Relaxed surfaces of Zn7Ga2 (P-31m)

Miller indices refer to the conventional cell with roughly a = 4.8 Å, c = 7.0 Å. A slab's termination, or an adsorbate's site, needn't be the most stable one. Unless it was free, the lattice is the bulk crystal's, which may come from another functional.

A (0001) slab (12 Ga and 42 Zn atoms), relaxed in r2SCAN with the first 24 atoms held:
54
Lattice="4.9518 0 0 0 8.5768 0 0 0 33.1134" pbc="T T F"
Zn 0 0 13.361
Ga 2.476 1.429 13.361
Ga 0 2.859 13.361
Zn 2.476 4.288 13.361
Ga 0 5.718 13.361
Ga 2.476 7.147 13.361
Zn 1.63 0 15.519
Zn 4.137 1.412 15.519
Zn 1.661 2.877 15.519
Zn 4.106 4.288 15.519
Zn 1.661 5.7 15.519
Zn 4.137 7.165 15.519
Zn 3.322 0 17.595
Zn 0.815 1.412 17.595
Zn 3.291 2.877 17.595
Zn 0.846 4.288 17.595
Zn 3.291 5.7 17.595
Zn 0.815 7.165 17.595
Zn 0 0 19.752
Ga 2.476 1.429 19.752
Ga 0 2.859 19.752
Zn 2.476 4.288 19.752
Ga 0 5.718 19.752
Ga 2.476 7.147 19.752
Ga 4.864 5.993 6.875
Ga 2.4 5.948 7.359
Zn 3.596 8.106 8.181
Zn 1.117 8.046 8.379
Zn 1.126 3.985 8.498
Zn 4.81 1.742 8.723
Zn 3.609 4.016 8.674
Zn 2.338 1.66 8.994
Zn 4.802 6.138 9.627
Zn 2.793 5.412 10.954
Zn 3.664 8.342 10.987
Zn 0.869 1.519 11.207
Zn 3.31 2.681 11.171
Zn 0.507 4.277 11.218
Zn 1.186 7.482 11.198
Zn 1.29 3.194 21.916
Zn 1.607 5.808 21.906
Zn 4.117 6.97 21.943
Zn 1.969 8.566 21.896
Zn 3.763 4.054 22.127
Zn 4.634 1.124 22.16
Zn 2.625 1.85 23.487
Zn 0.137 5.949 24.12
Zn 2.618 6.03 24.39
Zn 3.819 8.304 24.439
Zn 1.35 8.274 24.615
Zn 1.359 3.758 24.734
Zn 3.832 3.817 24.933
Ga 0.076 1.659 25.754
Ga 2.563 1.705 26.238
